Relaxed surfaces of Rh2Ni17O20 (P-1)

Miller indices refer to the conventional cell with roughly a = 5.1 Å, b = 5.1 Å, c = 14.2 Å, alpha = 93.5°, beta = 93.5°, gamma = 80.4°. A slab's termination, or an adsorbate's site, needn't be the most stable one. Unless it was free, the lattice is the bulk crystal's, which may come from another functional.

A (11-6) slab with H2O added as an adsorbate (H2Ni68O81Rh8, net moment 8 μB), relaxed in r2SCAN with the first 39 atoms held:
159
Lattice="6.6012 0 0 0.1627 26.4097 0 0 0 20.9026" pbc="T T F"
O 6.615 6.609 5.765
Ni 1.993 0.675 6.02
O 3.957 1.067 6.045
Rh 5.841 1.971 5.962
O 1.139 2.584 6.007
Rh 0.716 4.668 5.96
Ni 4.683 5.965 6.034
O 0.168 26.395 6.045
O 5.438 4.014 6.068
O 2.65 5.524 6.086
Ni 1.94 7.354 6.099
O 4.078 7.99 6.108
Ni 6.057 8.565 6.135
O 1.381 9.299 6.112
Ni 3.39 9.97 6.074
O 5.374 10.626 6.113
Ni 0.732 11.262 6.133
O 2.771 18.465 6.147
Ni 4.749 19.126 6.145
O 0.136 19.778 6.128
Ni 2.111 20.436 6.129
O 4.094 21.09 6.108
Ni 6.075 21.746 6.11
O 1.457 22.402 6.094
Ni 3.43 23.059 6.093
O 5.433 23.707 6.075
Ni 0.806 24.372 6.075
O 2.748 25.014 6.06
Ni 4.75 25.639 6.065
O 2.729 11.933 6.157
Ni 4.718 12.58 6.169
O 0.1 13.234 6.154
Ni 2.082 13.888 6.188
O 4.073 14.543 6.185
Ni 6.054 15.201 6.184
O 1.441 15.847 6.181
Ni 3.419 16.507 6.181
O 5.406 17.158 6.16
Ni 0.783 17.814 6.166
O 0.742 4.475 7.943
Ni 3.935 1.305 8.032
O 5.921 1.959 8.007
Ni 1.386 2.594 8.024
O 1.977 0.631 8.086
Ni 5.29 3.979 8.07
Rh 2.641 5.28 8.086
O 4.537 5.934 8.094
O 2.157 7.305 8.15
O 3.386 9.899 8.053
Ni 1.473 22.428 8.141
O 3.456 23.085 8.143
Ni 5.437 23.741 8.127
O 0.814 24.405 8.124
Ni 2.797 25.065 8.099
O 4.786 25.715 8.125
Ni 6.762 26.378 8.083
O 3.33 3.325 8.21
Rh 4.057 7.962 8.15
O 5.985 8.747 8.164
Ni 1.422 9.262 8.168
Ni 5.331 10.618 8.186
O 0.803 11.242 8.185
Ni 2.766 11.88 8.221
O 4.707 12.567 8.24
Ni 0.122 13.227 8.201
O 2.135 13.87 8.243
Ni 4.097 14.532 8.221
O 6.066 15.195 8.243
Ni 1.456 15.844 8.228
O 3.442 16.497 8.236
Ni 5.425 17.164 8.213
O 0.811 17.821 8.216
Ni 2.787 18.48 8.195
O 4.769 19.142 8.194
Ni 0.149 19.795 8.177
O 2.132 20.454 8.179
Ni 4.112 21.113 8.157
O 6.096 21.768 8.161
O 0.011 0.003 10.164
Ni 1.997 0.653 10.171
O 3.988 1.303 10.158
Ni 5.958 1.965 10.178
O 1.315 2.636 10.153
Ni 3.33 3.268 10.199
O 5.353 3.932 10.16
Ni 0.69 4.623 10.193
O 2.649 5.254 10.214
Ni 4.721 5.88 10.211
Ni 2.033 7.239 10.227
O 4.066 7.75 10.242
Rh 5.995 8.533 10.246
O 1.294 9.188 10.248
O 0.116 13.168 10.191
O 4.12 21.141 10.239
Ni 6.105 21.795 10.243
O 1.483 22.455 10.222
Ni 3.467 23.113 10.223
O 5.448 23.767 10.207
Ni 0.829 24.428 10.205
O 2.805 25.088 10.185
Ni 4.793 25.742 10.187
O 0.069 6.589 10.343
O 5.506 10.553 10.31
Rh 0.805 11.215 10.31
Ni 4.753 12.515 10.333
O 1.473 15.869 10.316
Ni 3.454 16.529 10.313
O 5.43 17.194 10.276
Ni 0.818 17.843 10.3
O 2.801 18.504 10.276
Ni 4.78 19.167 10.272
O 0.159 19.824 10.258
Ni 2.142 20.48 10.258
O 2.714 12.027 10.417
Ni 2.064 13.902 10.368
O 4.135 14.539 10.385
Ni 6.12 15.19 10.369
O 2.013 0.65 12.22
Ni 4 1.294 12.216
O 5.981 1.952 12.215
Ni 1.371 2.606 12.211
O 3.353 3.261 12.246
Ni 5.337 3.913 12.23
O 0.724 4.56 12.242
Ni 2.832 25.092 12.235
O 4.811 25.748 12.242
Ni 0.197 26.399 12.22
Ni 2.72 5.229 12.264
O 4.681 5.869 12.288
Ni 0.068 6.52 12.323
O 2.072 7.192 12.29
Ni 4.008 7.906 12.273
O 5.984 8.504 12.294
Ni 1.499 9.135 12.293
O 0.81 10.975 12.308
Ni 5.467 17.273 12.334
O 0.868 17.897 12.341
Ni 2.809 18.539 12.324
O 4.783 19.203 12.325
Ni 0.185 19.85 12.307
O 2.158 20.507 12.307
Ni 4.142 21.163 12.29
O 6.122 21.818 12.293
Ni 1.504 22.472 12.271
O 3.48 23.13 12.273
Ni 5.468 23.782 12.255
O 0.845 24.442 12.254
Ni 5.387 10.538 12.352
O 4.614 12.485 12.354
O 2.314 13.914 12.384
Rh 4.211 14.539 12.435
O 6.097 15.437 12.36
Ni 1.457 15.832 12.377
O 3.444 16.512 12.353
Rh 2.725 11.848 12.453
O 3.448 9.851 12.686
H 3.21 10.609 14.266
O 2.879 11.507 14.551
H 3.664 11.995 14.833

A (11-6) slab with H2O added as an adsorbate (H2Ni68O81Rh8, net moment 8 μB), relaxed in r2SCAN with the first 39 atoms held:
159
Lattice="6.6012 0 0 0.1627 26.4097 0 0 0 20.9026" pbc="T T F"
O 6.615 6.609 5.765
Ni 1.993 0.675 6.02
O 3.957 1.067 6.045
Rh 5.841 1.971 5.962
O 1.139 2.584 6.007
Rh 0.716 4.668 5.96
Ni 4.683 5.965 6.034
O 0.168 26.395 6.045
O 5.438 4.014 6.068
O 2.65 5.524 6.086
Ni 1.94 7.354 6.099
O 4.078 7.99 6.108
Ni 6.057 8.565 6.135
O 1.381 9.299 6.112
Ni 3.39 9.97 6.074
O 5.374 10.626 6.113
Ni 0.732 11.262 6.133
O 2.771 18.465 6.147
Ni 4.749 19.126 6.145
O 0.136 19.778 6.128
Ni 2.111 20.436 6.129
O 4.094 21.09 6.108
Ni 6.075 21.746 6.11
O 1.457 22.402 6.094
Ni 3.43 23.059 6.093
O 5.433 23.707 6.075
Ni 0.806 24.372 6.075
O 2.748 25.014 6.06
Ni 4.75 25.639 6.065
O 2.729 11.933 6.157
Ni 4.718 12.58 6.169
O 0.1 13.234 6.154
Ni 2.082 13.888 6.188
O 4.073 14.543 6.185
Ni 6.054 15.201 6.184
O 1.441 15.847 6.181
Ni 3.419 16.507 6.181
O 5.406 17.158 6.16
Ni 0.783 17.814 6.166
O 0.743 4.476 7.942
Ni 3.936 1.305 8.031
O 5.923 1.96 8.01
Ni 1.386 2.595 8.025
O 1.979 0.633 8.086
Ni 5.29 3.98 8.071
Rh 2.641 5.28 8.086
O 4.536 5.937 8.093
O 2.158 7.306 8.15
O 3.385 9.903 8.055
Ni 1.475 22.429 8.141
O 3.458 23.086 8.142
Ni 5.438 23.741 8.127
O 0.816 24.406 8.124
Ni 2.798 25.066 8.099
O 4.787 25.716 8.125
Ni 6.763 26.379 8.083
O 3.33 3.327 8.21
Rh 4.058 7.962 8.151
O 5.986 8.747 8.163
Ni 1.421 9.257 8.17
Ni 5.333 10.617 8.186
O 0.805 11.24 8.188
Ni 2.762 11.873 8.203
O 4.699 12.559 8.243
Ni 0.119 13.228 8.202
O 2.129 13.856 8.243
Ni 4.088 14.532 8.226
O 6.068 15.195 8.25
Ni 1.455 15.844 8.23
O 3.441 16.5 8.234
Ni 5.426 17.163 8.214
O 0.812 17.821 8.216
Ni 2.789 18.481 8.195
O 4.772 19.141 8.194
Ni 0.151 19.795 8.177
O 2.134 20.455 8.179
Ni 4.114 21.113 8.157
O 6.098 21.768 8.161
O 0.012 0.005 10.164
Ni 1.998 0.655 10.171
O 3.989 1.305 10.158
Ni 5.959 1.966 10.177
O 1.315 2.638 10.153
Ni 3.331 3.27 10.199
O 5.354 3.934 10.16
Ni 0.69 4.624 10.195
O 2.648 5.256 10.214
Ni 4.72 5.881 10.213
Ni 2.032 7.24 10.229
O 4.068 7.75 10.239
Rh 5.997 8.535 10.248
O 0.118 13.17 10.192
O 4.125 21.142 10.239
Ni 6.109 21.796 10.243
O 1.487 22.457 10.222
Ni 3.47 23.114 10.222
O 5.451 23.769 10.207
Ni 0.831 24.429 10.205
O 2.807 25.09 10.184
Ni 4.794 25.744 10.187
O 0.068 6.592 10.344
O 1.296 9.19 10.251
O 5.519 10.561 10.305
Rh 0.813 11.217 10.314
Ni 4.762 12.526 10.331
O 1.471 15.871 10.313
Ni 3.461 16.53 10.31
O 5.442 17.188 10.282
Ni 0.826 17.844 10.301
O 2.808 18.507 10.276
Ni 4.787 19.167 10.272
O 0.165 19.825 10.258
Ni 2.148 20.481 10.258
Ni 2.069 13.903 10.37
O 4.121 14.543 10.379
Ni 6.117 15.19 10.373
O 2.715 12.016 10.461
O 2.014 0.652 12.22
Ni 4.002 1.297 12.216
O 5.982 1.955 12.214
Ni 1.372 2.609 12.211
O 3.354 3.263 12.246
Ni 5.337 3.917 12.231
O 0.724 4.564 12.242
Ni 2.835 25.094 12.235
O 4.813 25.75 12.241
Ni 0.199 26.401 12.22
Ni 2.721 5.234 12.266
O 4.68 5.871 12.288
Ni 0.064 6.525 12.325
O 2.071 7.196 12.289
Ni 3.997 7.926 12.267
O 5.976 8.504 12.292
Ni 1.51 9.141 12.301
O 0.797 10.971 12.318
O 3.477 16.515 12.341
Ni 5.481 17.278 12.337
O 0.883 17.9 12.342
Ni 2.822 18.54 12.325
O 4.793 19.205 12.324
Ni 0.195 19.853 12.306
O 2.167 20.51 12.307
Ni 4.149 21.165 12.289
O 6.128 21.82 12.292
Ni 1.51 22.474 12.271
O 3.485 23.132 12.273
Ni 5.472 23.784 12.255
O 0.848 24.444 12.253
Ni 5.365 10.518 12.355
Rh 2.731 11.824 12.441
O 4.622 12.478 12.356
O 2.315 13.912 12.38
Rh 4.232 14.523 12.428
O 6.13 15.436 12.414
Ni 1.498 15.829 12.369
O 3.437 9.88 12.643
H 5.584 14.785 14.286
O 4.695 14.423 14.491
H 4.837 13.467 14.565

A (11-6) slab with H2O added as an adsorbate (H2Ni68O81Rh8, net moment 8 μB), relaxed in r2SCAN with the first 39 atoms held:
159
Lattice="6.6012 0 0 0.1627 26.4097 0 0 0 20.9026" pbc="T T F"
O 6.615 6.609 5.765
Ni 1.993 0.675 6.02
O 3.957 1.067 6.045
Rh 5.841 1.971 5.962
O 1.139 2.584 6.007
Rh 0.716 4.668 5.96
Ni 4.683 5.965 6.034
O 0.168 26.395 6.045
O 5.438 4.014 6.068
O 2.65 5.524 6.086
Ni 1.94 7.354 6.099
O 4.078 7.99 6.108
Ni 6.057 8.565 6.135
O 1.381 9.299 6.112
Ni 3.39 9.97 6.074
O 5.374 10.626 6.113
Ni 0.732 11.262 6.133
O 2.771 18.465 6.147
Ni 4.749 19.126 6.145
O 0.136 19.778 6.128
Ni 2.111 20.436 6.129
O 4.094 21.09 6.108
Ni 6.075 21.746 6.11
O 1.457 22.402 6.094
Ni 3.43 23.059 6.093
O 5.433 23.707 6.075
Ni 0.806 24.372 6.075
O 2.748 25.014 6.06
Ni 4.75 25.639 6.065
O 2.729 11.933 6.157
Ni 4.718 12.58 6.169
O 0.1 13.234 6.154
Ni 2.082 13.888 6.188
O 4.073 14.543 6.185
Ni 6.054 15.201 6.184
O 1.441 15.847 6.181
Ni 3.419 16.507 6.181
O 5.406 17.158 6.16
Ni 0.783 17.814 6.166
O 0.741 4.475 7.943
Ni 3.934 1.304 8.032
O 5.921 1.959 8.008
Ni 1.386 2.594 8.024
O 1.977 0.631 8.086
Ni 5.289 3.979 8.07
Rh 2.64 5.279 8.086
O 4.536 5.933 8.094
O 2.157 7.305 8.15
O 3.386 9.898 8.053
Ni 1.473 22.428 8.141
O 3.456 23.086 8.143
Ni 5.437 23.74 8.127
O 0.814 24.405 8.124
Ni 2.797 25.065 8.099
O 4.786 25.715 8.125
Ni 6.761 26.378 8.083
O 3.329 3.325 8.21
Rh 4.057 7.961 8.15
O 5.984 8.747 8.165
Ni 1.422 9.261 8.169
Ni 5.331 10.618 8.187
O 0.803 11.24 8.193
Ni 2.768 11.88 8.222
O 4.71 12.568 8.236
Ni 0.123 13.228 8.199
O 2.137 13.871 8.241
Ni 4.097 14.533 8.219
O 6.066 15.195 8.242
Ni 1.456 15.846 8.228
O 3.443 16.497 8.236
Ni 5.425 17.165 8.213
O 0.811 17.822 8.216
Ni 2.787 18.48 8.195
O 4.769 19.142 8.194
Ni 0.149 19.795 8.177
O 2.132 20.454 8.179
Ni 4.112 21.113 8.157
O 6.096 21.768 8.161
O 0.01 0.003 10.164
Ni 1.996 0.652 10.171
O 3.986 1.303 10.158
Ni 5.956 1.964 10.177
O 1.313 2.636 10.153
Ni 3.329 3.268 10.198
O 5.351 3.932 10.16
Ni 0.687 4.622 10.193
O 2.646 5.254 10.215
Ni 4.718 5.88 10.211
Ni 2.03 7.238 10.227
O 4.063 7.75 10.243
Rh 5.992 8.534 10.248
O 1.291 9.188 10.249
O 0.119 13.168 10.188
O 4.12 21.141 10.24
Ni 6.105 21.794 10.243
O 1.483 22.455 10.222
Ni 3.466 23.112 10.223
O 5.447 23.767 10.207
Ni 0.828 24.427 10.205
O 2.804 25.088 10.185
Ni 4.792 25.741 10.187
O 0.065 6.589 10.343
O 5.507 10.552 10.313
Rh 0.804 11.215 10.314
Ni 4.756 12.519 10.324
O 1.475 15.871 10.314
Ni 3.455 16.529 10.316
O 5.431 17.195 10.276
Ni 0.819 17.843 10.301
O 2.801 18.504 10.276
Ni 4.78 19.167 10.273
O 0.159 19.824 10.258
Ni 2.143 20.479 10.259
O 2.719 12.025 10.404
Ni 2.066 13.902 10.361
O 4.14 14.547 10.398
Ni 6.122 15.193 10.367
O 2.011 0.649 12.22
Ni 3.999 1.293 12.216
O 5.979 1.952 12.215
Ni 1.369 2.605 12.211
O 3.351 3.26 12.246
Ni 5.335 3.912 12.23
O 0.721 4.56 12.242
Ni 2.832 25.091 12.235
O 4.81 25.748 12.242
Ni 0.196 26.397 12.22
Ni 2.717 5.228 12.264
O 4.677 5.868 12.289
Ni 0.062 6.519 12.323
O 2.066 7.191 12.292
Ni 4.002 7.909 12.273
O 5.977 8.505 12.296
Ni 1.493 9.131 12.288
O 0.801 10.974 12.327
O 4.613 12.481 12.326
Ni 5.467 17.268 12.335
O 0.868 17.895 12.341
Ni 2.809 18.535 12.325
O 4.783 19.201 12.326
Ni 0.185 19.848 12.307
O 2.159 20.506 12.307
Ni 4.142 21.16 12.29
O 6.122 21.817 12.293
Ni 1.504 22.47 12.271
O 3.48 23.129 12.273
Ni 5.468 23.78 12.255
O 0.844 24.441 12.254
Ni 5.367 10.543 12.355
Rh 2.721 11.85 12.44
O 2.311 13.909 12.371
Rh 4.212 14.528 12.434
O 6.099 15.432 12.358
Ni 1.459 15.826 12.376
O 3.445 16.511 12.356
O 3.428 9.849 12.69
H 3.045 10.608 14.304
O 2.761 11.531 14.541
H 1.833 11.473 14.799

A (11-6) slab with H2O added as an adsorbate (H2Ni68O81Rh8, net moment 8 μB), relaxed in r2SCAN with the first 39 atoms held:
159
Lattice="6.6012 0 0 0.1627 26.4097 0 0 0 20.9026" pbc="T T F"
O 6.615 6.609 5.765
Ni 1.993 0.675 6.02
O 3.957 1.067 6.045
Rh 5.841 1.971 5.962
O 1.139 2.584 6.007
Rh 0.716 4.668 5.96
Ni 4.683 5.965 6.034
O 0.168 26.395 6.045
O 5.438 4.014 6.068
O 2.65 5.524 6.086
Ni 1.94 7.354 6.099
O 4.078 7.99 6.108
Ni 6.057 8.565 6.135
O 1.381 9.299 6.112
Ni 3.39 9.97 6.074
O 5.374 10.626 6.113
Ni 0.732 11.262 6.133
O 2.771 18.465 6.147
Ni 4.749 19.126 6.145
O 0.136 19.778 6.128
Ni 2.111 20.436 6.129
O 4.094 21.09 6.108
Ni 6.075 21.746 6.11
O 1.457 22.402 6.094
Ni 3.43 23.059 6.093
O 5.433 23.707 6.075
Ni 0.806 24.372 6.075
O 2.748 25.014 6.06
Ni 4.75 25.639 6.065
O 2.729 11.933 6.157
Ni 4.718 12.58 6.169
O 0.1 13.234 6.154
Ni 2.082 13.888 6.188
O 4.073 14.543 6.185
Ni 6.054 15.201 6.184
O 1.441 15.847 6.181
Ni 3.419 16.507 6.181
O 5.406 17.158 6.16
Ni 0.783 17.814 6.166
O 0.743 4.478 7.942
Ni 3.935 1.308 8.032
O 5.923 1.96 8.008
Ni 1.387 2.597 8.025
O 1.979 0.633 8.086
Ni 5.29 3.982 8.071
Rh 2.641 5.282 8.087
O 4.536 5.937 8.094
O 3.383 9.902 8.054
Ni 1.476 22.43 8.141
O 3.459 23.084 8.142
Ni 5.439 23.742 8.126
O 0.817 24.406 8.124
Ni 2.799 25.068 8.098
O 4.787 25.716 8.125
Ni 0.162 26.381 8.083
O 3.33 3.328 8.211
O 2.157 7.307 8.15
Rh 4.057 7.962 8.151
O 5.986 8.746 8.162
Ni 1.419 9.258 8.17
Ni 5.332 10.615 8.187
O 0.803 11.242 8.186
Ni 2.761 11.871 8.203
O 4.701 12.552 8.233
Ni 0.117 13.222 8.198
O 2.117 13.858 8.239
Ni 4.082 14.527 8.222
O 6.078 15.207 8.244
Ni 1.459 15.844 8.234
O 3.439 16.508 8.239
Ni 5.426 17.163 8.221
O 0.808 17.817 8.223
Ni 2.787 18.48 8.198
O 4.775 19.133 8.2
Ni 0.153 19.794 8.178
O 2.136 20.453 8.179
Ni 4.115 21.112 8.157
O 6.099 21.766 8.161
O 0.013 0.007 10.163
Ni 1.999 0.659 10.17
O 3.99 1.308 10.158
Ni 5.959 1.971 10.178
O 1.316 2.641 10.153
Ni 3.331 3.275 10.2
O 5.354 3.937 10.16
Ni 0.689 4.63 10.196
O 2.648 5.26 10.214
Ni 4.72 5.886 10.215
Ni 2.031 7.245 10.23
O 4.066 7.754 10.238
O 0.115 13.184 10.193
O 4.129 21.138 10.237
Ni 6.112 21.797 10.241
O 1.49 22.457 10.22
Ni 3.472 23.116 10.22
O 5.452 23.769 10.205
Ni 0.833 24.433 10.203
O 2.809 25.091 10.183
Ni 4.796 25.748 10.186
O 0.068 6.596 10.346
Rh 5.994 8.54 10.25
O 1.291 9.2 10.251
O 5.514 10.561 10.308
Rh 0.807 11.219 10.315
Ni 4.752 12.521 10.325
O 4.134 14.54 10.301
Ni 6.084 15.15 10.317
Ni 3.467 16.521 10.315
O 5.46 17.145 10.333
Ni 0.826 17.836 10.314
O 2.813 18.502 10.281
Ni 4.792 19.159 10.274
O 0.166 19.82 10.259
Ni 2.151 20.481 10.257
Ni 2.079 13.904 10.359
O 1.431 15.857 10.352
O 2.708 12.013 10.454
Ni 0.038 -0.001 12.219
O 2.015 0.657 12.219
Ni 4.003 1.305 12.216
O 5.983 1.96 12.214
Ni 1.373 2.617 12.212
O 3.354 3.269 12.245
Ni 5.338 3.925 12.232
O 0.725 4.57 12.242
Ni 2.837 25.103 12.234
O 4.815 25.756 12.239
Ni 2.721 5.244 12.267
O 4.68 5.876 12.287
Ni 0.062 6.535 12.327
O 2.071 7.205 12.288
Ni 3.994 7.944 12.266
O 5.973 8.513 12.293
Ni 1.509 9.153 12.304
O 0.797 10.982 12.315
O 4.62 12.485 12.326
O 3.511 16.544 12.335
Ni 2.827 18.56 12.33
O 4.799 19.218 12.319
Ni 0.204 19.87 12.307
O 2.174 20.521 12.305
Ni 4.152 21.18 12.287
O 6.131 21.827 12.29
Ni 1.513 22.485 12.27
O 3.488 23.139 12.269
Ni 5.474 23.793 12.254
O 0.85 24.45 12.251
Ni 5.368 10.541 12.368
Rh 2.734 11.838 12.438
O 2.345 13.942 12.351
Rh 4.232 14.524 12.449
Ni 1.577 15.876 12.406
Ni 5.477 17.32 12.395
O 0.886 17.918 12.355
O 3.432 9.896 12.637
O 6.216 15.477 12.719
H 6.003 15.176 13.644
O 4.491 14.608 14.402
H 4.616 13.7 14.701

A (11-6) slab with H2O added as an adsorbate (H2Ni68O81Rh8, net moment 8 μB), relaxed in r2SCAN with the first 39 atoms held:
159
Lattice="6.6012 0 0 0.1627 26.4097 0 0 0 20.9026" pbc="T T F"
O 6.615 6.609 5.765
Ni 1.993 0.675 6.02
O 3.957 1.067 6.045
Rh 5.841 1.971 5.962
O 1.139 2.584 6.007
Rh 0.716 4.668 5.96
Ni 4.683 5.965 6.034
O 0.168 26.395 6.045
O 5.438 4.014 6.068
O 2.65 5.524 6.086
Ni 1.94 7.354 6.099
O 4.078 7.99 6.108
Ni 6.057 8.565 6.135
O 1.381 9.299 6.112
Ni 3.39 9.97 6.074
O 5.374 10.626 6.113
Ni 0.732 11.262 6.133
O 2.771 18.465 6.147
Ni 4.749 19.126 6.145
O 0.136 19.778 6.128
Ni 2.111 20.436 6.129
O 4.094 21.09 6.108
Ni 6.075 21.746 6.11
O 1.457 22.402 6.094
Ni 3.43 23.059 6.093
O 5.433 23.707 6.075
Ni 0.806 24.372 6.075
O 2.748 25.014 6.06
Ni 4.75 25.639 6.065
O 2.729 11.933 6.157
Ni 4.718 12.58 6.169
O 0.1 13.234 6.154
Ni 2.082 13.888 6.188
O 4.073 14.543 6.185
Ni 6.054 15.201 6.184
O 1.441 15.847 6.181
Ni 3.419 16.507 6.181
O 5.406 17.158 6.16
Ni 0.783 17.814 6.166
O 0.743 4.476 7.942
Ni 3.935 1.305 8.032
O 5.922 1.96 8.008
Ni 1.387 2.595 8.024
O 1.978 0.632 8.085
Ni 5.29 3.98 8.07
Rh 2.641 5.28 8.086
O 4.536 5.937 8.093
O 2.158 7.306 8.15
O 3.385 9.903 8.054
Ni 1.475 22.429 8.141
O 3.458 23.086 8.142
Ni 5.438 23.741 8.126
O 0.816 24.406 8.124
Ni 2.798 25.066 8.099
O 4.787 25.716 8.125
Ni 6.763 26.379 8.083
O 3.33 3.327 8.21
Rh 4.058 7.962 8.151
O 5.986 8.747 8.163
Ni 1.421 9.257 8.17
Ni 5.333 10.617 8.186
O 0.805 11.24 8.188
Ni 2.762 11.873 8.203
O 4.698 12.559 8.242
Ni 0.119 13.228 8.201
O 2.129 13.856 8.243
Ni 4.088 14.532 8.226
O 6.068 15.195 8.25
Ni 1.455 15.844 8.23
O 3.441 16.5 8.234
Ni 5.426 17.163 8.214
O 0.812 17.821 8.215
Ni 2.788 18.481 8.194
O 4.772 19.141 8.194
Ni 0.151 19.795 8.177
O 2.134 20.455 8.178
Ni 4.114 21.113 8.157
O 6.098 21.768 8.161
O 0.012 0.005 10.164
Ni 1.998 0.654 10.17
O 3.989 1.305 10.158
Ni 5.959 1.966 10.177
O 1.315 2.638 10.153
Ni 3.331 3.27 10.199
O 5.354 3.934 10.16
Ni 0.69 4.624 10.195
O 2.648 5.256 10.214
Ni 4.72 5.881 10.213
Ni 2.032 7.24 10.228
O 4.068 7.75 10.238
Rh 5.997 8.535 10.247
O 0.118 13.17 10.192
O 4.125 21.142 10.238
Ni 6.109 21.796 10.242
O 1.487 22.457 10.221
Ni 3.47 23.114 10.222
O 5.451 23.769 10.206
Ni 0.831 24.429 10.204
O 2.807 25.089 10.184
Ni 4.794 25.744 10.187
O 0.067 6.592 10.344
O 1.295 9.19 10.25
O 5.519 10.561 10.305
Rh 0.813 11.217 10.314
Ni 4.761 12.525 10.33
O 1.47 15.871 10.313
Ni 3.461 16.53 10.31
O 5.442 17.188 10.281
Ni 0.826 17.844 10.3
O 2.808 18.507 10.275
Ni 4.787 19.167 10.272
O 0.165 19.825 10.257
Ni 2.148 20.481 10.258
Ni 2.068 13.902 10.369
O 4.12 14.543 10.379
Ni 6.117 15.189 10.374
O 2.715 12.016 10.461
O 2.014 0.652 12.219
Ni 4.002 1.297 12.215
O 5.982 1.955 12.214
Ni 1.372 2.609 12.211
O 3.353 3.263 12.245
Ni 5.337 3.916 12.23
O 0.724 4.564 12.242
Ni 2.835 25.094 12.234
O 4.813 25.75 12.24
Ni 0.199 26.401 12.219
Ni 2.721 5.234 12.265
O 4.68 5.87 12.287
Ni 0.063 6.525 12.324
O 2.071 7.196 12.289
Ni 3.997 7.926 12.266
O 5.975 8.504 12.292
Ni 1.511 9.14 12.3
O 0.799 10.971 12.317
O 3.475 16.514 12.34
Ni 5.481 17.279 12.336
O 0.883 17.901 12.341
Ni 2.822 18.54 12.324
O 4.793 19.206 12.322
Ni 0.196 19.853 12.305
O 2.167 20.51 12.306
Ni 4.149 21.165 12.288
O 6.128 21.82 12.292
Ni 1.51 22.474 12.27
O 3.485 23.132 12.272
Ni 5.472 23.784 12.254
O 0.848 24.444 12.253
Ni 5.366 10.518 12.355
Rh 2.731 11.824 12.441
O 4.623 12.478 12.355
O 2.314 13.91 12.378
Rh 4.23 14.522 12.427
O 6.13 15.439 12.418
Ni 1.498 15.829 12.369
O 3.438 9.881 12.642
H 5.582 14.805 14.279
H 4.887 13.46 14.542
O 4.709 14.412 14.49
